Relaxed crystal structures

CaPb4O5 (I4/m), relaxed in r2SCAN:
{"group": "I4/m", "cell": {"a": 9.113, "c": 4.454}, "sites": [["Ca", "2a", 0, 0, 0], ["O", "2b", 0, 0, 0.5], ["Pb", "8h", 0.2757, 0.098, 0.5], ["O", "8h", 0.1996, 0.1623, 0]]}

Ca2AgTcO6 (P21/c), relaxed in r2SCAN:
{"group": "P2_1/n", "cell": {"a": 5.441, "b": 5.891, "c": 7.822, "beta": 88.34}, "sites": [["Ca", "4e", 0.9771, 0.0705, 0.2431], ["Ag", "2c", 0, 0.5, 0], ["Tc", "2b", 0.5, 0, 0], ["O", "4e", 0.1275, 0.4364, 0.2784], ["O", "4e", 0.6495, 0.2677, 0.0804], ["O", "4e", 0.2155, 0.1643, 0.9509]]}
